Relaxed point defects in CNSF5 (Pnma)

Each is one defect in a periodic cell, named by the atoms that it adds and removes. Nearby atoms may have rearranged, and its site needn't be the most stable one. Unless it was free, the lattice is the bulk crystal's, which may come from another functional.

B in place of one C atom (BC7F40N8S8, atomic moments summing to 0.7 μB), loosely relaxed in r2SCAN+rVV10:
64
Lattice="0 5.8055 7.8082 0 5.8055 -7.8082 -9.3644 5.8055 0" pbc="T T T"
F -6.971 10.007 -5.843
F -4.376 10.054 -5.153
F -5.664 7.013 -4.657
F -3.16 5.902 -4.563
N -9.198 13.907 -4.578
F -2.803 8.682 -4.362
C -1.02 5.109 -4.103
N -0.115 5.824 -3.99
B -8.596 12.833 -4.041
S -6.802 12.754 -3.395
F -6.763 11.127 -3.349
S -6.337 7.06 -3.223
F -6.006 8.608 -3.127
F -3.637 10.304 -3.066
F -2.944 4.478 -2.859
F -5.292 12.73 -2.862
F -4.946 6.731 -2.562
F -2.379 7.245 -2.02
F -7.01 7.113 -1.788
F -7.266 12.781 -1.84
F -0.405 1.457 -1.249
F -0.346 7.331 -1.102
F -8.155 10.149 -0.915
F -8.241 15.824 -0.936
N -4.943 4.312 -0.695
F -1.828 3.045 -0.602
F -1.87 8.867 -0.559
F -1.83 11.486 -0.576
F -1.752 5.7 -0.525
S -1.814 7.286 -0.531
N -4.868 10.133 -0.454
C -5.995 4.274 -0.211
C -5.956 10.111 -0.057
C -3.441 7.226 0.112
C -3.418 13.079 0.162
N -4.515 7.194 0.544
F -7.61 8.517 0.521
F -7.552 14.239 0.484
S -7.591 15.817 0.504
F -7.661 5.79 0.553
S -7.594 10.097 0.58
F -7.574 11.681 0.629
N -4.462 13.089 0.663
F -1.164 1.464 0.851
F -1.239 7.324 0.946
F -9.066 10.107 1.121
F -9.045 15.76 1.14
F -2.285 4.397 1.875
F -2.311 10.184 1.858
F -7.022 10.038 2.055
F -6.189 6.923 2.919
F -4.095 9.674 3.126
F -3.132 6.026 3.177
S -2.958 4.451 3.312
N -8.862 13.536 3.301
S -2.656 10.214 3.402
F -2.089 8.762 3.556
C -7.868 13.26 3.828
C -1.399 4.718 4.066
F -6.708 8.558 4.417
F -6.656 11.32 4.492
N -0.414 4.988 4.611
F -2.507 7.252 5.781
S -1.836 7.264 7.219

B in place of one C atom (BC7F40N8S8, charge +1), loosely relaxed in r2SCAN+rVV10:
64
Lattice="0 5.8055 7.8082 0 5.8055 -7.8082 -9.3644 5.8055 0" pbc="T T T"
F -6.943 10.236 -6.048
F -3.118 6.197 -4.893
F -3.717 8.8 -4.907
C -1.382 8.698 -4.54
C -8.094 8.112 -3.964
N -0.445 8.301 -3.934
F -7.464 11.694 -3.806
C -1.359 5.179 -3.739
N -8.758 13.664 -3.503
F -5.994 9.035 -3.428
N -0.41 5.608 -3.258
S -6.557 7.559 -3.323
F -3.621 4.83 -3.212
F -2.946 9.855 -3.072
B -8.492 12.287 -2.986
F -5.177 7.07 -2.745
F -5.142 11.867 -2.709
F -7.063 7.857 -1.851
F -2.631 7.384 -1.847
F -8.069 12.215 -1.691
F -0.246 1.473 -1.455
F -7.993 15.643 -1.214
F -1.828 2.987 -1.02
F -0.672 7.787 -0.846
N -4.727 4.314 -0.69
F -1.56 11.455 -0.689
N -5.234 9.977 -0.612
F -1.797 5.912 -0.391
C -5.821 4.291 -0.311
S -2.123 7.463 -0.334
F -2.438 9.011 -0.312
F -8.55 9.981 -0.273
C -3.315 12.954 -0.175
C -6.194 10.006 0.034
F -7.599 5.802 0.106
C -3.748 7.154 0.233
N -4.397 12.897 0.237
S -7.471 15.844 0.279
F -7.356 14.272 0.442
F -1.093 1.616 0.607
N -4.83 7.035 0.627
F -8.955 15.788 0.804
F -7.616 11.657 0.919
S -7.64 10.081 1.021
F -7.661 8.497 1.145
F -1.608 7.52 1.163
F -2.372 4.239 1.607
F -8.93 10.174 1.915
F -2.003 10.36 1.912
F -6.739 10.151 2.336
F -4.155 10.066 2.486
F -3.758 5.223 3.027
F -6.049 13.054 3.016
S -2.621 4.11 3.172
F -5.549 7.329 3.176
S -2.849 10.478 3.231
F -1.559 5.269 3.442
N -9.095 14.333 3.437
F -2.541 8.975 3.576
F -7.126 11.882 4.6
S -5.844 7.339 4.668
F -4.704 8.306 5.044
F -2.299 7.013 5.503
S -1.694 7.219 6.959

One interstitial H atom (C8F40HN8S8, charge +1), loosely relaxed in r2SCAN+rVV10:
65
Lattice="0 5.8055 7.8082 0 5.8055 -7.8082 -9.3644 5.8055 0" pbc="T T T"
S -7.645 10.171 -7.174
F -7.074 10.161 -5.692
F -4.407 10.172 -5.067
F -5.834 7.22 -4.71
F -3.022 5.921 -4.507
N -9.171 13.056 -4.475
F -2.995 8.56 -4.433
C -8.102 13.045 -4.031
C -1.359 4.391 -3.778
S -6.489 13.035 -3.365
N -0.303 4.434 -3.303
S -6.474 7.23 -3.261
F -6.452 8.815 -3.262
F -6.551 11.469 -3.205
F -3.547 10.21 -3.014
F -5.023 7.221 -2.63
F -2.499 7.248 -1.972
F -7.012 13.245 -1.902
F -7.1 7.243 -1.798
F -0.312 7.248 -1.439
F -0.351 1.438 -1.171
F -8.202 10.041 -0.878
F -8.216 15.99 -0.843
F -1.806 3.057 -0.662
S -1.646 7.278 -0.654
F -1.688 8.849 -0.665
F -1.708 5.709 -0.583
F -1.838 11.494 -0.572
N -4.911 9.929 -0.453
N -4.945 4.777 -0.394
C -5.991 10.061 -0.054
C -6.015 4.577 0.004
C -3.462 13.118 0.02
C -3.176 7.318 0.319
F -7.593 11.751 0.433
N -4.542 13.149 0.439
S -7.627 10.177 0.589
F -7.496 14.404 0.561
F -7.796 5.947 0.71
F -0.888 7.313 0.726
F -7.644 8.59 0.746
F -1.256 1.504 0.866
N -4.073 7.349 1.025
F -9.09 10.248 1.16
F -9.107 15.816 1.192
H -4.841 7.34 1.726
F -2.358 4.283 1.854
F -2.342 10.143 1.86
F -7.039 10.305 2.057
F -4.412 10.081 2.695
F -5.926 7.001 2.896
S -2.939 4.331 3.332
F -2.912 5.927 3.274
F -2.92 8.554 3.336
S -2.96 10.15 3.325
N -9.131 13.069 3.353
C -8.077 13.053 3.834
C -1.325 4.32 4.008
F -6.376 8.786 4.217
N -0.263 4.294 4.469
F -6.482 11.45 4.562
F -3.6 10.135 4.773
F -4.999 7.206 4.936
F -2.386 7.238 5.71
S -1.823 7.275 7.196

One interstitial H atom (C8F40HN8S8, charge -1), loosely relaxed in r2SCAN+rVV10:
65
Lattice="0 5.8055 7.8082 0 5.8055 -7.8082 -9.3644 5.8055 0" pbc="T T T"
S -7.672 10.25 -7.195
F -7.009 10.413 -5.763
F -4.401 10.17 -5.36
F -2.982 8.559 -4.73
F -3.027 5.92 -4.316
N -9.102 12.97 -4.343
C -1.376 4.286 -3.864
C -8.027 13.029 -3.916
N -0.286 4.245 -3.473
F -6.475 8.849 -3.544
S -6.454 7.288 -3.256
F -3.7 10.088 -3.261
F -6.395 11.467 -3.226
S -6.413 13.052 -3.233
F -4.982 7.437 -2.676
F -2.263 7.383 -2.061
F -7.031 7.553 -1.802
F -7.012 13.052 -1.765
F -0.276 1.575 -1.268
F -0.223 7.48 -1.147
F -1.513 5.701 -0.782
F -8.141 10.219 -0.755
F -8.338 15.895 -0.819
F -1.837 3.066 -0.712
N -4.307 10.306 -0.728
N -5.057 4.084 -0.615
S -1.668 7.263 -0.587
F -1.564 11.525 -0.532
F -1.827 8.829 -0.403
C -5.104 9.544 -0.377
C -6.093 4.237 -0.121
C -3.285 7.003 0.048
H -5.852 8.854 -0.002
C -3.281 13.028 0.146
F -7.58 6.004 0.4
N -4.334 6.813 0.5
N -4.296 13.046 0.703
F -1.045 1.622 0.822
F -7.77 14.492 0.832
F -1.115 7.158 0.887
S -7.624 10.366 0.891
F -8.084 11.978 0.865
F -7.392 8.54 0.963
F -9.139 10.016 1.249
F -9.103 16.226 1.256
F -2.296 4.401 1.718
F -2.438 10.325 1.841
F -7.396 10.452 2.609
F -4.477 10.196 2.754
S -2.983 4.342 3.141
F -5.787 7.241 3.118
F -2.993 8.571 3.123
F -5.844 12.841 3.119
F -2.993 5.928 3.203
S -3.009 10.15 3.311
N -9.17 12.931 3.531
C -8.079 12.952 3.916
C -1.434 4.298 3.954
N -0.452 4.231 4.564
F -6.41 8.827 4.577
F -3.575 9.973 4.782
F -6.401 11.543 4.865
F -4.951 7.255 5.178
F -2.355 7.152 5.751
S -1.701 7.295 7.195

One interstitial H atom (C8F40HN8S8, atomic moments summing to 0.8 μB), loosely relaxed in r2SCAN+rVV10:
65
Lattice="0 5.8055 7.8082 0 5.8055 -7.8082 -9.3644 5.8055 0" pbc="T T T"
S -7.685 10.237 -7.17
F -7.02 10.417 -5.742
F -4.418 10.122 -5.167
F -2.953 8.531 -4.602
N -9.089 12.954 -4.386
F -2.997 5.894 -4.344
C -8.025 13.004 -3.931
C -1.35 4.277 -3.803
F -6.434 8.836 -3.484
N -0.293 4.235 -3.331
S -6.463 7.266 -3.278
S -6.409 13.075 -3.25
F -6.343 11.492 -3.234
F -3.605 10.055 -3.092
F -5.016 7.334 -2.636
F -2.331 7.346 -2.046
F -7.096 7.477 -1.829
F -7.004 13.072 -1.782
F -0.314 1.479 -1.25
F -0.241 7.462 -1.246
F -1.514 5.689 -0.778
F -8.208 10.243 -0.763
F -8.356 15.867 -0.788
F -1.756 3.08 -0.69
N -5.064 4.237 -0.612
S -1.66 7.258 -0.61
N -4.738 10.491 -0.64
F -1.711 11.525 -0.493
F -1.816 8.826 -0.441
C -5.244 9.477 -0.397
H -5.649 8.507 -0.182
C -6.106 4.31 -0.111
C -3.235 7.015 0.127
C -3.317 13.146 0.18
F -7.67 6.006 0.44
N -4.284 6.885 0.601
F -7.511 11.876 0.666
N -4.342 13.203 0.715
F -1.062 1.593 0.843
F -1.004 7.172 0.828
S -7.733 10.291 0.781
F -7.706 14.47 0.844
F -7.841 8.662 0.857
F -9.183 10.455 1.287
F -9.114 16.144 1.293
F -2.35 4.371 1.804
F -2.367 10.266 1.861
F -7.14 10.301 2.288
F -4.426 10.149 2.727
F -5.802 7.275 3.088
F -5.817 12.865 3.107
F -2.943 8.541 3.172
S -2.973 4.31 3.265
F -2.992 5.894 3.321
S -2.966 10.122 3.323
N -9.124 12.947 3.36
C -8.065 12.997 3.828
C -1.372 4.297 3.981
N -0.321 4.281 4.47
F -6.468 8.853 4.54
F -3.57 9.977 4.78
F -6.485 11.505 4.762
F -4.952 7.334 5.145
F -2.409 7.205 5.784
S -1.745 7.301 7.222

O in place of one F atom (C8F39N8OS8, charge -1), loosely relaxed in r2SCAN+rVV10:
64
Lattice="0 5.8055 7.8082 0 5.8055 -7.8082 -9.3644 5.8055 0" pbc="T T T"
S -7.649 10.295 -7.171
F -7.031 10.075 -5.647
F -4.424 10.156 -5.118
F -5.793 7.269 -4.739
F -2.962 5.937 -4.535
F -2.965 8.571 -4.543
N -9.111 13.068 -4.419
C -8.041 13.049 -3.979
C -1.341 4.353 -3.842
N -0.297 4.353 -3.341
S -6.418 7.256 -3.28
F -6.4 8.841 -3.26
F -6.406 11.47 -3.277
S -6.429 13.055 -3.295
F -3.557 10.16 -3.07
F -4.956 7.244 -2.676
F -2.331 7.258 -2.092
F -7.02 7.243 -1.82
F -7.025 13.061 -1.828
F -0.264 1.483 -1.243
F -0.262 7.244 -1.243
F -8.274 15.914 -0.883
F -8.255 10.195 -0.848
F -1.741 3.035 -0.622
F -1.724 5.678 -0.622
S -1.705 7.267 -0.626
F -1.697 8.848 -0.645
N -4.971 10.164 -0.554
F -1.677 11.476 -0.636
N -4.943 4.334 -0.513
C -6.01 4.337 -0.053
C -6.028 10.17 -0.082
C -3.31 7.288 0.08
C -3.31 13.02 0.083
N -4.359 7.326 0.57
F -7.652 8.602 0.612
S -7.639 10.177 0.616
F -7.628 11.759 0.622
N -4.361 12.984 0.568
F -7.617 14.405 0.605
O -7.675 5.938 0.673
F -1.087 1.459 0.834
F -1.086 7.265 0.83
F -9.099 10.19 1.219
F -9.158 15.874 1.245
F -2.38 4.354 1.787
F -2.368 10.155 1.806
F -7.025 10.168 2.082
F -4.417 10.15 2.689
F -5.803 7.24 3.059
S -2.966 4.353 3.263
F -2.973 5.941 3.261
F -2.957 8.569 3.275
S -2.95 10.156 3.277
N -9.091 13.059 3.377
C -8.026 13.074 3.829
C -1.346 4.356 3.927
N -0.275 4.357 4.367
F -6.423 8.834 4.507
F -6.414 11.477 4.514
F -3.56 10.156 4.74
F -4.966 7.261 5.116
F -2.337 7.25 5.723
S -1.702 7.251 7.187

O in place of one F atom (C8F39N8OS8, charge +1), loosely relaxed in r2SCAN+rVV10:
64
Lattice="0 5.8055 7.8082 0 5.8055 -7.8082 -9.3644 5.8055 0" pbc="T T T"
S -7.541 10.073 -7.178
F -2.651 7.299 -7.009
F -7.091 9.983 -5.658
F -4.327 10.262 -5.011
F -5.689 7.212 -4.612
F -2.972 5.926 -4.411
F -2.989 8.615 -4.296
N -0.108 7.301 -4.148
C -8.368 13.09 -3.804
C -1.272 4.399 -3.749
S -6.674 13.033 -3.49
F -6.647 11.462 -3.421
N -0.207 4.385 -3.293
S -6.399 7.24 -3.187
F -6.357 8.827 -3.202
F -3.488 10.343 -2.952
F -4.983 7.221 -2.496
F -2.34 7.179 -1.985
F -6.782 13.072 -1.912
F -7.099 7.273 -1.763
F -0.276 7.291 -1.136
F -8.077 10.078 -0.838
F -1.877 3.066 -0.579
F -1.775 8.863 -0.615
F -1.934 11.534 -0.602
S -1.73 7.278 -0.524
F -1.677 5.694 -0.443
N -4.857 3.465 -0.187
N -4.933 11.005 -0.23
C -5.913 3.82 0.13
C -5.981 10.654 0.113
F -0.497 1.456 0.156
C -3.343 7.262 0.169
F -7.141 5.796 0.6
N -4.406 7.256 0.629
F -7.176 8.678 0.66
S -7.593 10.204 0.665
F -8.001 11.734 0.661
F -7.937 14.345 0.658
F -1.125 7.377 0.932
F -8.999 16.259 1.083
F -9.035 9.821 1.164
F -2.269 4.228 1.935
F -2.27 10.217 1.898
F -7.098 10.338 2.168
F -6.352 7.192 2.785
F -4.334 10.08 2.759
F -2.75 5.96 3.277
F -2.791 8.569 3.326
N -9.003 13.089 3.325
S -2.867 4.376 3.39
S -2.877 10.159 3.357
C -7.963 13.07 3.835
C -1.26 4.342 4.086
F -6.544 8.797 4.32
O -4.841 7.163 4.371
N -0.194 4.387 4.537
F -6.416 11.459 4.645
F -3.505 10.082 4.826
N -4.198 7.258 5.46
F -1.179 7.292 5.82
C -3.437 7.324 6.317
F -7.99 10.158 6.922
S -1.879 7.301 7.245

O in place of one F atom (C8F39N8OS8, atomic moments summing to 0.8 μB), loosely relaxed in r2SCAN+rVV10:
64
Lattice="0 5.8055 7.8082 0 5.8055 -7.8082 -9.3644 5.8055 0" pbc="T T T"
S -7.634 10.159 -7.187
F -7.026 10.167 -5.722
F -4.409 10.151 -5.137
F -5.798 7.26 -4.751
F -2.962 5.939 -4.539
F -2.952 8.571 -4.532
N -9.086 13.065 -4.433
C -8.028 13.066 -3.962
C -1.35 4.352 -3.834
N -0.294 4.341 -3.358
S -6.411 7.26 -3.288
F -6.41 8.844 -3.287
F -6.484 11.463 -3.276
S -6.424 13.067 -3.26
F -3.574 10.157 -3.072
F -4.952 7.266 -2.689
F -2.319 7.253 -2.099
F -7.011 7.261 -1.818
F -6.967 13.072 -1.76
F -0.244 1.455 -1.192
F -0.263 7.263 -1.219
F -8.25 10.159 -0.841
F -8.25 15.958 -0.841
F -1.721 3.038 -0.638
F -1.715 5.674 -0.628
S -1.725 7.259 -0.627
F -1.724 8.844 -0.635
F -1.711 11.478 -0.635
N -4.961 4.362 -0.536
N -4.962 10.157 -0.538
C -6.022 4.355 -0.073
C -6.023 10.163 -0.074
C -3.348 13.061 0.019
C -3.341 7.256 0.055
N -4.405 7.257 0.513
N -4.406 13.061 0.491
F -7.64 5.939 0.621
F -7.629 8.574 0.624
S -7.635 10.159 0.621
F -7.645 11.745 0.621
F -7.634 14.379 0.628
F -1.147 1.455 0.848
F -1.119 7.264 0.839
F -9.091 10.152 1.224
F -9.09 15.964 1.225
F -2.346 4.354 1.811
F -2.349 10.154 1.81
F -7.025 10.161 2.086
F -4.413 10.156 2.671
F -5.726 7.254 3.113
S -2.954 4.351 3.277
F -2.969 5.938 3.27
F -2.965 8.572 3.276
S -2.959 10.16 3.276
N -9.082 13.062 3.36
C -8.023 13.062 3.83
C -1.346 4.362 3.975
N -0.291 4.374 4.452
F -6.482 8.864 4.523
F -6.401 11.481 4.528
F -3.578 10.164 4.736
O -4.951 7.262 5.165
F -2.277 7.255 5.692
S -1.717 7.258 7.176

O in place of one F atom (C8F39N8OS8, charge +2, atomic moments summing to 0.8 μB), loosely relaxed in r2SCAN+rVV10:
64
Lattice="0 5.8055 7.8082 0 5.8055 -7.8082 -9.3644 5.8055 0" pbc="T T T"
S -7.668 10.168 -7.149
F -7.117 10.397 -5.676
F -4.382 9.878 -4.977
F -2.708 5.898 -4.402
F -2.665 8.566 -4.36
N -9.078 13.078 -4.422
C -1.258 4.061 -3.951
C -8.062 13.082 -3.859
N -0.175 3.85 -3.577
F -6.524 8.866 -3.334
S -6.453 7.3 -3.218
S -6.503 13.084 -3.123
F -3.386 10.181 -3.001
F -6.75 11.493 -2.89
F -4.963 7.345 -2.738
F -2.214 7.222 -2.039
F -6.97 7.391 -1.722
F -6.501 13.221 -1.583
F -0.411 1.475 -1.2
F -0.101 7.225 -1.244
F -8.276 10.134 -0.85
F -8.207 15.751 -0.818
F -1.886 3.04 -0.614
F -1.596 5.682 -0.571
S -1.521 7.247 -0.63
F -1.575 8.815 -0.639
F -1.823 11.477 -0.593
N -4.96 4.705 -0.379
N -4.996 9.818 -0.43
C -6.032 4.528 0.025
C -6.067 9.995 -0.021
C -3.186 7.273 0.129
C -3.478 13.036 0.105
F -7.87 5.928 0.504
F -7.582 11.737 0.55
S -7.698 10.16 0.625
N -4.541 13.014 0.57
N -4.199 7.284 0.652
F -7.809 8.578 0.703
F -0.952 7.277 0.839
F -7.467 14.41 0.815
F -1.247 1.473 0.869
F -5.349 7.289 1.185
F -9.159 10.291 1.198
F -9.135 15.844 1.214
F -2.399 4.256 1.806
F -2.408 10.172 1.798
F -7.113 10.18 2.102
F -4.395 10.351 2.81
F -6.009 13.013 3.085
F -3.088 5.883 3.164
F -3.09 8.566 3.189
S -2.91 4.308 3.304
S -2.92 10.147 3.301
N -9.298 12.966 3.68
C -1.242 4.628 3.85
O -5.301 7.181 3.943
C -8.171 13.031 4.039
N -0.158 4.86 4.219
F -6.626 8.9 4.638
F -6.495 11.531 4.68
F -3.412 10.106 4.8
F -2.472 7.236 5.746
S -1.868 7.259 7.221

O in place of one F atom (C8F39N8OS8, charge +3), loosely relaxed in r2SCAN+rVV10:
64
Lattice="0 5.8055 7.8082 0 5.8055 -7.8082 -9.3644 5.8055 0" pbc="T T T"
F -2.507 7.509 -7.014
F -8.055 11.166 -6.815
F -7.05 9.538 -5.679
F -4.272 10.274 -5.005
F -5.856 7.12 -4.607
F -2.859 8.634 -4.457
F -2.649 6.073 -4.402
F -7.067 11.51 -3.814
C -1.182 4.403 -3.59
S -6.722 12.997 -3.476
S -6.643 7.071 -3.232
F -6.652 8.652 -3.169
N -0.151 4.342 -3.063
F -3.457 4.591 -2.91
F -3.592 10.049 -2.879
F -5.247 7.069 -2.456
O -5.39 12.142 -2.502
F -7.594 12.926 -2.173
F -2.616 7.332 -1.974
N -4.434 12.785 -1.972
F -7.403 7.015 -1.83
F -7.085 10.438 -1.116
F -0.712 7.01 -0.834
F -1.998 3.231 -0.733
S -1.843 1.673 -0.63
F -1.82 11.701 -0.572
S -2.188 7.306 -0.452
F -1.929 8.867 -0.523
F -2.527 5.761 -0.369
F -0.42 1.781 -0.041
C -3.955 7.658 0.022
N -4.364 9.006 0.101
C -5.263 9.724 0.222
N -5.194 5.705 0.29
N -4.956 6.949 0.324
F -6.836 14.161 0.263
C -5.876 4.769 0.36
F -7.394 8.879 0.416
S -6.992 10.402 0.444
F -6.376 11.839 0.453
F -8.429 10.891 0.64
S -7.493 15.536 0.635
F -8.866 14.876 0.88
F -1.833 7.333 1.087
F -2.108 10.199 2.023
F -6.733 10.288 1.989
F -2.137 4.549 2.113
N -8.912 8.116 2.71
F -4.198 10.403 2.786
F -5.699 7.234 3.113
N -9.167 12.848 3.134
C -8.023 7.804 3.383
S -2.847 4.392 3.514
F -2.91 8.723 3.508
S -2.76 10.311 3.469
F -2.878 5.979 3.679
C -8.167 12.869 3.719
C -1.306 4.335 4.335
F -6.598 11.291 4.55
F -6.172 8.595 4.791
N -0.289 4.29 4.885
F -1.281 7.428 5.71
C -3.51 7.3 6.448
F -7.801 9.992 6.929
